Relaxed structures from a DFT study of Co on B's site in BN (F-43m)

They can include metastable forms and reference structures, such as a clean host or a free molecule. Learned potentials proposed many of the starting structures, and made any amorphous part.

A periodic cell (B127CoN128, net moment 2 μB), relaxed in HSE06:
256
Lattice="-7.1926 7.1926 7.1926 7.1926 -7.1926 7.1926 7.1926 7.1926 -7.1926" pbc="T T T"
N 6.298 6.298 -4.509
B 3.6 3.6 -3.599
B 5.396 5.397 -3.603
N 4.504 2.703 -2.702
N 8.091 2.691 -2.692
N 2.703 4.504 -2.702
N 6.296 4.498 -2.701
N 4.497 6.297 -2.701
N 2.691 8.092 -2.692
B 3.612 1.81 -1.802
B 7.193 1.797 -1.796
B 10.782 1.799 -1.797
B 1.809 3.613 -1.802
B 5.4 3.602 -1.8
B 8.988 3.596 -1.796
B 3.602 5.401 -1.8
B 7.193 5.396 -1.801
B 1.796 7.193 -1.796
B 5.396 7.194 -1.801
B 3.595 8.989 -1.796
B 1.798 10.782 -1.797
N 1.039 1.04 -0.986
N 4.501 0.902 -0.9
N 8.09 0.899 -0.897
N 11.674 0.901 -0.897
N 2.735 2.736 -0.901
N 6.295 2.7 -0.899
N 9.883 2.701 -0.898
N 0.902 4.501 -0.9
N 4.507 4.508 -0.9
N 8.089 4.498 -0.9
N 2.699 6.296 -0.899
N 6.296 6.297 -0.901
N 0.898 8.09 -0.897
N 4.498 8.09 -0.9
N 2.701 9.884 -0.898
N 0.901 11.675 -0.897
Co -0.001 0 0
B 3.605 0 0
B 7.192 0 0
B 10.779 0 0
B 1.846 1.846 -0.01
B 5.398 1.801 0
B 8.987 1.801 0.001
B -0.001 3.606 0
B 3.615 3.615 -0.002
B 7.192 3.599 0
B 1.8 5.398 0
B 5.4 5.401 0
B -0.001 7.193 0
B 3.599 7.193 0
B 1.8 8.987 0.001
B -0.001 10.78 0
N 8.09 -0.899 0.898
N 2.71 0.902 0.898
N 6.294 0.899 0.898
N 9.883 0.902 0.901
N 0.901 2.711 0.898
N 4.501 2.701 0.899
N 8.089 2.7 0.9
N 2.701 4.502 0.899
N 6.295 4.498 0.901
N 0.898 6.295 0.898
N 4.498 6.295 0.901
N -0.899 8.09 0.898
N 2.699 8.09 0.9
N 0.902 9.884 0.901
B 7.193 -1.797 1.796
B 10.782 -1.799 1.798
B 1.834 -0.019 1.813
B 5.397 -0.001 1.798
B 8.987 0.001 1.798
B 12.55 0.019 1.813
B -0.019 1.835 1.813
B 3.602 1.799 1.798
B 7.191 1.796 1.796
B 10.772 1.81 1.803
B 1.798 3.603 1.798
B 5.396 3.596 1.797
B 8.984 3.602 1.801
B -0.002 5.397 1.798
B 3.595 5.396 1.797
B 7.191 5.396 1.802
B -1.797 7.193 1.796
B 1.796 7.192 1.796
B 5.396 7.192 1.802
B 0 8.988 1.798
B 3.602 8.985 1.801
B 1.809 10.772 1.803
B 0.018 12.55 1.813
N 4.504 -2.703 2.702
N 8.091 -2.691 2.693
N 2.723 -0.906 2.717
N 6.294 -0.899 2.697
N 9.885 -0.898 2.698
N 0.894 0.895 2.683
N 4.499 0.898 2.698
N 8.09 0.899 2.697
N 11.661 0.906 2.717
N -0.907 2.724 2.717
N 2.696 2.696 2.694
N 6.293 2.691 2.693
N 9.88 2.703 2.702
N 0.897 4.499 2.698
N 4.491 4.492 2.693
N 8.088 4.498 2.701
N -0.9 6.295 2.697
N 2.691 6.294 2.693
N 6.292 6.293 2.702
N -2.692 8.092 2.693
N 0.898 8.09 2.697
N 4.497 8.089 2.701
N -0.898 9.886 2.698
N 2.703 9.881 2.702
N 0.906 11.661 2.717
B 3.6 -3.6 3.6
B 7.195 -3.585 3.589
B 1.805 -1.805 3.604
B 5.398 -1.798 3.599
B 8.99 -1.794 3.594
B -0.001 0 3.587
B 3.607 -0.003 3.604
B 7.192 0 3.597
B 10.777 0.003 3.604
B -1.806 1.805 3.604
B 1.795 1.796 3.59
B 5.394 1.794 3.594
B 8.986 1.798 3.599
B -3.601 3.6 3.6
B -0.004 3.607 3.604
B 3.592 3.592 3.593
B 7.189 3.585 3.589
B -1.799 5.399 3.599
B 1.793 5.395 3.594
B 5.387 5.387 3.59
B -3.586 7.196 3.589
B -0.001 7.193 3.597
B 3.585 7.19 3.589
B -1.795 8.991 3.594
B 1.797 8.987 3.599
B 0.002 10.778 3.604
N 4.496 -4.497 4.5
N 8.098 -4.469 4.476
N 2.7 -2.701 4.5
N 6.294 -2.693 4.495
N 0.899 -0.9 4.491
N 4.501 -0.899 4.501
N 8.091 -0.898 4.496
N -0.9 0.9 4.491
N 2.694 0.896 4.492
N 6.293 0.898 4.496
N -2.701 2.701 4.5
N 0.895 2.695 4.492
N 4.489 2.688 4.491
N 8.09 2.693 4.495
N -4.497 4.496 4.5
N -0.9 4.501 4.501
N 2.688 4.489 4.491
N 6.285 4.469 4.476
N -2.694 6.295 4.495
N 0.897 6.294 4.496
N 4.468 6.286 4.476
N -4.469 8.099 4.476
N -0.898 8.092 4.496
N 2.693 8.09 4.495
B 7.211 -5.358 5.381
B 5.393 -3.59 5.395
B 3.596 -1.796 5.397
B 7.193 -1.795 5.395
B 1.796 -0.001 5.392
B 5.396 -0.001 5.397
B -0.002 1.796 5.392
B 3.589 1.792 5.393
B 7.191 1.795 5.395
B -1.797 3.597 5.397
B 1.791 3.59 5.393
B 5.382 3.58 5.39
B -3.59 5.394 5.395
B -0.001 5.396 5.397
B 3.579 5.383 5.39
B 7.173 5.358 5.381
B -5.358 7.211 5.381
B -1.796 7.194 5.395
B 1.795 7.192 5.395
B 5.357 7.173 5.381
N 6.151 6.152 6.205
N 6.29 -4.482 6.296
N 4.491 -2.691 6.295
N 2.694 -0.897 6.293
N 6.293 -0.898 6.295
N 0.895 0.896 6.292
N 4.492 0.897 6.293
N -0.898 2.694 6.293
N 2.684 2.685 6.293
N 6.29 2.691 6.293
N -2.692 4.491 6.295
N 0.896 4.493 6.293
N 4.456 4.457 6.291
N -4.483 6.291 6.296
N -0.898 6.294 6.295
N 2.691 6.29 6.293
B 5.346 -5.346 7.203
B 3.577 -3.577 7.195
B 1.791 -1.792 7.194
B 5.391 -1.795 7.194
B -0.001 0 7.193
B 3.593 0 7.193
B -1.793 1.792 7.194
B 1.791 1.792 7.192
B 5.391 1.794 7.192
B -3.578 3.577 7.195
B -0.001 3.593 7.193
B 3.577 3.577 7.191
B -5.347 5.346 7.203
B 5.346 5.346 7.183
B -1.795 5.392 7.194
B 1.794 5.392 7.192
N 4.456 -4.457 8.095
N 2.684 -2.685 8.093
N 6.29 -2.691 8.093
N 0.895 -0.896 8.094
N 4.492 -0.897 8.093
N -0.897 0.896 8.094
N 2.694 0.897 8.093
N -2.685 2.685 8.093
N 0.897 2.694 8.093
N 4.491 2.691 8.091
N -4.457 4.457 8.095
N -0.898 4.493 8.093
N 2.69 4.491 8.091
N 6.291 4.482 8.09
N -2.692 6.29 8.093
N 4.481 6.291 8.09
N 6.152 -6.152 8.18
N -6.153 6.153 8.18
B 5.382 -3.58 8.996
B 3.59 -1.792 8.993
B 1.796 0.001 8.994
B 0 1.796 8.994
B 3.596 1.796 8.989
B -1.793 3.59 8.993
B 1.796 3.597 8.989
B 5.393 3.59 8.991
B -3.58 5.383 8.996
N 4.489 -2.688 9.895
N 2.694 -0.896 9.894
N 0.899 0.9 9.895
N -0.897 2.695 9.894
N 2.7 2.701 9.886
N 4.496 4.496 9.886
B 1.795 -1.796 10.796
B -0.001 0 10.799
B -1.796 1.796 10.796
B 1.805 1.805 10.782
N 0.894 -0.895 11.703
N -0.895 0.894 11.703

A periodic cell (B127CoN128, charge -1, net moment 3 μB), relaxed in HSE06:
256
Lattice="-7.1926 7.1926 7.1926 7.1926 -7.1926 7.1926 7.1926 7.1926 -7.1926" pbc="T T T"
B 7.225 5.368 -5.368
B 5.367 7.225 -5.368
N 4.5 4.5 -4.5
N 8.1 4.458 -4.458
N 6.297 6.297 -4.491
N 4.458 8.1 -4.458
B 3.604 3.604 -3.604
B 7.199 3.583 -3.583
B 5.4 5.4 -3.6
B 3.583 7.199 -3.583
N 4.506 2.705 -2.705
N 8.093 2.686 -2.686
N 2.705 4.507 -2.705
N 6.297 4.495 -2.695
N 4.495 6.297 -2.695
N 2.686 8.093 -2.686
B 3.609 1.809 -1.809
B 7.194 1.794 -1.794
B 10.793 1.792 -1.792
B 1.809 3.61 -1.809
B 5.4 3.602 -1.8
B 8.993 3.591 -1.792
B 3.601 5.4 -1.8
B 7.195 5.395 -1.799
B 1.794 7.194 -1.794
B 5.394 7.195 -1.799
B 3.591 8.993 -1.792
B 1.792 10.793 -1.792
N 1.045 1.045 -1.045
N 4.499 0.902 -0.902
N 8.091 0.897 -0.897
N 11.683 0.896 -0.896
N 2.734 2.734 -0.907
N 6.295 2.697 -0.899
N 9.888 2.697 -0.895
N 0.902 4.499 -0.902
N 4.506 4.506 -0.9
N 8.091 4.495 -0.897
N 2.697 6.295 -0.899
N 6.296 6.296 -0.899
N 0.896 8.092 -0.897
N 4.495 8.092 -0.897
N 2.697 9.888 -0.895
N 0.895 11.683 -0.896
Co 0 0 0
B 3.593 0 0
B 7.192 0 0
B 10.791 0 0
B 1.824 1.825 -0.033
B 5.394 1.798 -0.002
B 8.991 1.798 0.002
B 0 3.593 0
B 3.609 3.61 -0.007
B 7.192 3.596 0
B 1.798 5.394 -0.002
B 5.398 5.399 -0.002
B 0 7.193 0
B 3.596 7.193 0
B 1.798 8.991 0.002
B 0 10.792 0
N 4.499 -0.902 0.902
N 8.091 -0.897 0.897
N 11.683 -0.896 0.896
N 2.701 0.896 0.896
N 6.293 0.897 0.897
N 9.886 0.902 0.902
N 0.895 2.702 0.896
N 4.497 2.697 0.895
N 8.09 2.697 0.899
N -0.902 4.499 0.902
N 2.697 4.497 0.895
N 6.293 4.495 0.898
N 0.896 6.294 0.897
N 4.495 6.294 0.898
N -0.897 8.091 0.897
N 2.697 8.09 0.899
N 0.902 9.886 0.902
N -0.896 11.683 0.896
N 1.045 -1.046 1.045
N -1.046 1.045 1.045
B 3.609 -1.809 1.809
B 7.194 -1.794 1.794
B 10.793 -1.792 1.792
B 1.824 -0.033 1.825
B 5.394 -0.002 1.798
B 8.991 0.002 1.798
B -0.033 1.825 1.825
B 3.592 1.792 1.792
B 7.19 1.794 1.794
B 10.775 1.809 1.809
B -1.809 3.61 1.809
B 1.792 3.592 1.792
B 5.392 3.591 1.792
B 8.984 3.602 1.801
B -0.003 5.394 1.798
B 3.591 5.392 1.792
B 7.19 5.395 1.799
B -1.794 7.194 1.794
B 1.794 7.191 1.794
B 5.394 7.19 1.799
B 0.002 8.991 1.798
B 3.601 8.985 1.801
B -1.793 10.793 1.792
B 1.809 10.775 1.809
N 4.506 -2.705 2.705
N 8.093 -2.686 2.686
N 2.734 -0.908 2.735
N 6.295 -0.899 2.698
N 9.887 -0.895 2.697
N 0.895 0.896 2.702
N 4.497 0.895 2.697
N 8.09 0.899 2.698
N -0.908 2.735 2.735
N 2.692 2.692 2.692
N 6.292 2.686 2.686
N 9.878 2.705 2.705
N -2.705 4.507 2.705
N 0.895 4.497 2.697
N 4.487 4.488 2.686
N 8.088 4.495 2.695
N -0.899 6.295 2.698
N 2.686 6.292 2.686
N 6.29 6.29 2.694
N -2.687 8.093 2.686
N 0.899 8.09 2.698
N 4.495 8.088 2.695
N -0.896 9.888 2.697
N 2.705 9.878 2.705
B 3.604 -3.604 3.604
B 7.199 -3.583 3.583
B 1.809 -1.809 3.61
B 5.4 -1.801 3.602
B 8.993 -1.792 3.591
B 0 0 3.594
B 3.609 -0.007 3.61
B 7.192 0 3.596
B -1.809 1.809 3.61
B 1.792 1.792 3.593
B 5.392 1.792 3.591
B 8.984 1.801 3.602
B -3.604 3.604 3.604
B -0.007 3.61 3.61
B 3.588 3.589 3.589
B 7.185 3.583 3.583
B -1.801 5.4 3.602
B 1.792 5.392 3.591
B 5.383 5.383 3.583
B -3.583 7.199 3.583
B 0 7.193 3.596
B 3.583 7.186 3.583
B -1.793 8.993 3.591
B 1.8 8.985 3.602
N 4.5 -4.5 4.5
N 8.1 -4.458 4.458
N 2.705 -2.705 4.507
N 6.297 -2.695 4.496
N 0.902 -0.902 4.499
N 4.506 -0.901 4.507
N 8.091 -0.898 4.495
N -0.903 0.902 4.499
N 2.697 0.895 4.498
N 6.293 0.898 4.495
N -2.705 2.705 4.507
N 0.895 2.697 4.498
N 4.487 2.686 4.488
N 8.088 2.695 4.496
N -4.501 4.5 4.5
N -0.901 4.506 4.507
N 2.686 4.488 4.488
N 6.285 4.458 4.458
N -2.696 6.297 4.496
N 0.897 6.294 4.495
N 4.458 6.285 4.458
N -4.458 8.1 4.458
N -0.898 8.092 4.495
N 2.695 8.088 4.496
B 7.225 -5.368 5.368
B 5.4 -3.6 5.401
B 3.601 -1.801 5.401
B 7.195 -1.799 5.395
B 1.798 -0.002 5.394
B 5.398 -0.002 5.399
B -0.003 1.798 5.394
B 3.591 1.792 5.392
B 7.19 1.799 5.395
B -1.801 3.602 5.401
B 1.792 3.591 5.392
B 5.383 3.583 5.384
B -3.601 5.4 5.401
B -0.002 5.399 5.399
B 3.583 5.383 5.384
B 7.16 5.368 5.368
B -5.368 7.225 5.368
B -1.799 7.195 5.395
B 1.798 7.19 5.395
B 5.368 7.16 5.368
N 6.147 6.147 6.147
N 6.297 -4.491 6.297
N 4.495 -2.695 6.297
N 2.697 -0.899 6.295
N 6.296 -0.899 6.296
N 0.896 0.897 6.294
N 4.495 0.897 6.294
N -0.899 2.697 6.295
N 2.686 2.686 6.292
N 6.29 2.694 6.291
N -2.696 4.495 6.297
N 0.897 4.495 6.294
N 4.458 4.458 6.285
N -4.491 6.297 6.297
N -0.899 6.296 6.296
N 2.693 6.29 6.291
B 5.368 -5.368 7.225
B 3.583 -3.583 7.2
B 1.794 -1.794 7.195
B 5.394 -1.799 7.195
B 0 0 7.193
B 3.596 0 7.193
B -1.794 1.794 7.195
B 1.794 1.794 7.191
B 5.394 1.799 7.19
B -3.583 3.583 7.2
B 0 3.596 7.193
B 3.583 3.583 7.186
B -5.368 5.368 7.225
B -1.799 5.395 7.195
B 1.798 5.395 7.19
B 5.368 5.368 7.16
N 4.458 -4.458 8.1
N 2.686 -2.686 8.093
N 0.896 -0.897 8.092
N 4.495 -0.898 8.092
N -0.897 0.897 8.092
N 2.697 0.899 8.09
N -2.687 2.686 8.093
N 0.899 2.697 8.09
N 4.495 2.695 8.088
N -4.458 4.458 8.1
N -0.898 4.495 8.092
N 2.695 4.495 8.088
B 3.591 -1.792 8.993
B 1.798 0.002 8.992
B 0.002 1.798 8.992
B 3.601 1.801 8.985
B -1.793 3.591 8.993
B 1.8 3.602 8.985
N 2.697 -0.895 9.888
N 0.902 0.902 9.887
N -0.896 2.697 9.888
N 2.705 2.705 9.879
B 1.792 -1.792 10.793
B 0 0 10.792
B -1.793 1.792 10.793
B 1.809 1.809 10.776
N 0.895 -0.896 11.684
N -0.896 0.896 11.684

A periodic cell (B127CoN128, charge +1, net moment 1 μB), relaxed in DD-r2SCAN (22.4% exact exchange):
256
Lattice="-7.1836 7.1836 7.1836 7.1836 -7.1836 7.1836 7.1836 7.1836 -7.1836" pbc="T T T"
N 6.283 6.283 -4.49
B 3.592 3.593 -3.592
B 7.18 3.582 -3.583
B 5.382 5.383 -3.585
N 4.496 2.698 -2.696
N 8.08 2.692 -2.691
N 2.697 4.497 -2.696
N 6.286 4.49 -2.693
N 4.489 6.287 -2.693
N 2.691 8.081 -2.691
B 3.61 1.808 -1.799
B 7.183 1.795 -1.794
B 10.765 1.8 -1.801
B 1.807 3.611 -1.799
B 5.392 3.595 -1.794
B 8.976 3.593 -1.795
B 3.595 5.393 -1.794
B 7.183 5.388 -1.794
B 1.794 7.183 -1.794
B 5.388 7.184 -1.794
B 3.592 8.976 -1.795
B 1.8 10.766 -1.801
N 1.042 1.043 -0.981
N 4.493 0.901 -0.898
N 8.08 0.898 -0.897
N 2.731 2.732 -0.899
N 6.287 2.695 -0.897
N 9.874 2.696 -0.899
N 0.9 4.494 -0.898
N 4.501 4.501 -0.897
N 8.081 4.491 -0.898
N 2.695 6.288 -0.897
N 6.288 6.288 -0.898
N 0.897 8.081 -0.897
N 4.491 8.081 -0.898
N 2.695 9.875 -0.899
B 3.604 0.004 0.002
B 7.183 0 0
B 5.392 1.799 0.001
B 8.975 1.797 0
B 1.855 1.856 0
B 0.003 3.604 0.002
B 3.612 3.613 0.001
B 7.184 3.593 0.001
B 1.798 5.393 0.001
B 5.393 5.394 0.001
B -0.001 7.184 0
B 3.593 7.185 0.001
B 1.796 8.976 0
N 4.492 -0.898 0.898
N 8.08 -0.897 0.897
N 2.705 0.906 0.899
N 6.286 0.898 0.897
N 9.874 0.898 0.898
N 0.905 2.706 0.899
N 4.496 2.699 0.899
N 8.081 2.695 0.898
N -0.899 4.492 0.898
N 2.698 4.497 0.899
N 6.288 4.492 0.9
N 0.897 6.287 0.897
N 4.492 6.289 0.9
N -0.898 8.08 0.897
N 2.694 8.082 0.898
N 0.897 9.875 0.898
N 0.977 -0.978 0.981
N -0.978 0.978 0.981
B 3.603 -1.798 1.798
B 7.182 -1.793 1.794
B 1.83 0.013 1.824
B 5.391 0.001 1.797
B 8.975 -0.001 1.797
B 12.536 -0.012 1.824
B 0.012 1.831 1.824
B 3.604 1.803 1.801
B 7.184 1.794 1.794
B 10.764 1.798 1.798
B -1.799 3.603 1.798
B 1.803 3.604 1.801
B 5.392 3.592 1.795
B 8.978 3.593 1.795
B 0 5.392 1.797
B 3.592 5.392 1.795
B 7.184 5.388 1.796
B -1.794 7.183 1.794
B 1.793 7.185 1.794
B 5.388 7.185 1.796
B -0.002 8.976 1.797
B 3.592 8.978 1.795
B 1.798 10.764 1.798
B -0.013 12.537 1.824
N 4.491 -2.694 2.695
N 8.079 -2.689 2.69
N 11.671 -2.696 2.695
N 2.707 -0.899 2.705
N 6.285 -0.897 2.694
N 9.873 -0.898 2.695
N 0.9 0.9 2.694
N 4.493 0.898 2.695
N 8.081 0.897 2.694
N 11.659 0.899 2.705
N -0.899 2.708 2.705
N 2.695 2.696 2.695
N 6.287 2.689 2.69
N 9.875 2.694 2.695
N -2.695 4.492 2.695
N 0.898 4.494 2.695
N 4.488 4.488 2.691
N 8.082 4.49 2.695
N -0.898 6.286 2.694
N 2.688 6.287 2.69
N 6.285 6.286 2.697
N -2.689 8.08 2.69
N 0.896 8.082 2.694
N 4.489 8.082 2.695
N -0.899 9.874 2.695
N 2.694 9.876 2.695
N 0.898 11.66 2.705
B 3.59 -3.591 3.591
B 7.182 -3.578 3.581
B 1.798 -1.798 3.6
B 5.388 -1.793 3.592
B 8.977 -1.793 3.591
B -0.001 0 3.597
B 3.601 0.003 3.6
B 7.183 0 3.592
B 10.765 -0.003 3.6
B -1.799 1.798 3.6
B 1.801 1.801 3.598
B 5.39 1.793 3.591
B 8.978 1.793 3.592
B -3.591 3.591 3.591
B 0.002 3.602 3.6
B 3.591 3.591 3.592
B 7.184 3.578 3.581
B -1.793 5.389 3.592
B 1.792 5.39 3.591
B 5.381 5.381 3.58
B -3.579 7.183 3.581
B -0.001 7.184 3.592
B 3.578 7.185 3.581
B -1.793 8.977 3.591
B 1.792 8.978 3.592
N 4.488 -4.489 4.491
N 8.088 -4.466 4.471
N 2.693 -2.694 4.491
N 6.284 -2.69 4.489
N 0.897 -0.898 4.488
N 4.491 -0.897 4.492
N 8.08 -0.897 4.491
N -0.898 0.898 4.488
N 2.693 0.897 4.49
N 6.286 0.897 4.491
N -2.694 2.694 4.491
N 0.896 2.694 4.49
N 4.485 2.687 4.488
N 8.082 2.69 4.489
N -4.489 4.489 4.491
N -0.897 4.492 4.492
N 2.686 4.486 4.488
N 6.278 4.466 4.471
N -2.691 6.285 4.489
N 0.897 6.286 4.491
N 4.465 6.279 4.471
N -4.466 8.089 4.471
N -0.898 8.081 4.491
N 2.69 8.082 4.489
B 7.193 -5.34 5.358
B 5.383 -3.582 5.383
B 3.59 -1.793 5.388
B 7.183 -1.792 5.388
B 1.795 0 5.39
B 5.388 0 5.39
B -0.001 1.795 5.39
B 3.588 1.791 5.39
B 7.183 1.792 5.388
B -1.793 3.591 5.388
B 1.79 3.588 5.39
B 5.376 3.573 5.384
B 7.173 5.34 5.358
B -3.582 5.383 5.383
B 0 5.389 5.39
B 3.572 5.376 5.384
B -5.34 7.194 5.358
B -1.792 7.183 5.388
B 1.791 7.184 5.388
B 5.339 7.173 5.358
N 6.14 6.141 6.203
N 6.287 -4.483 6.286
N 4.487 -2.691 6.285
N 2.692 -0.897 6.285
N 6.285 -0.897 6.286
N 0.895 0.895 6.286
N 4.488 0.896 6.287
N -0.898 2.692 6.285
N 2.682 2.682 6.287
N 6.283 2.69 6.286
N -2.692 4.488 6.285
N 0.896 4.488 6.287
N 4.452 4.452 6.285
N 8.079 4.483 6.286
N -4.483 6.287 6.286
N -0.898 6.286 6.286
N 2.689 6.283 6.286
N 4.482 8.08 6.286
B 5.353 -5.353 7.174
B 3.581 -3.581 7.18
B 1.793 -1.793 7.184
B 5.386 -1.792 7.183
B -0.001 0 7.184
B 3.59 -0.001 7.185
B -1.794 1.793 7.184
B 1.789 1.79 7.185
B 5.384 1.791 7.185
B -3.582 3.581 7.18
B -0.001 3.59 7.185
B 3.57 3.571 7.185
B 7.179 3.579 7.186
B 5.327 5.328 7.184
B -5.354 5.353 7.174
B -1.793 5.387 7.183
B 1.79 5.385 7.185
B 3.579 7.18 7.186
N 4.476 -4.477 8.083
N 2.69 -2.691 8.081
N 0.897 -0.897 8.083
N 4.489 -0.898 8.082
N -0.898 0.897 8.083
N 2.691 0.895 8.083
N -2.691 2.691 8.081
N 0.894 2.691 8.083
N 4.484 2.687 8.083
N -4.477 4.477 8.083
N -0.899 4.489 8.082
N 2.686 4.485 8.083
N 6.277 4.478 8.083
N 4.477 6.278 8.083
B 3.59 -1.795 8.979
B 1.795 -0.001 8.98
B -0.002 1.795 8.98
B 3.591 1.792 8.979
B -1.795 3.591 8.979
B 1.791 3.591 8.979
B 5.38 3.58 8.985
B 3.579 5.38 8.985
N 2.693 -0.899 9.879
N 0.897 0.898 9.881
N -0.899 2.694 9.879
N 2.695 2.695 9.875
B 1.799 -1.799 10.774
B -0.001 0 10.776
B -1.8 1.799 10.774
B 1.802 1.802 10.764
N 0.893 -0.894 11.685
N -0.895 0.894 11.685
Co -0.001 0 14.294
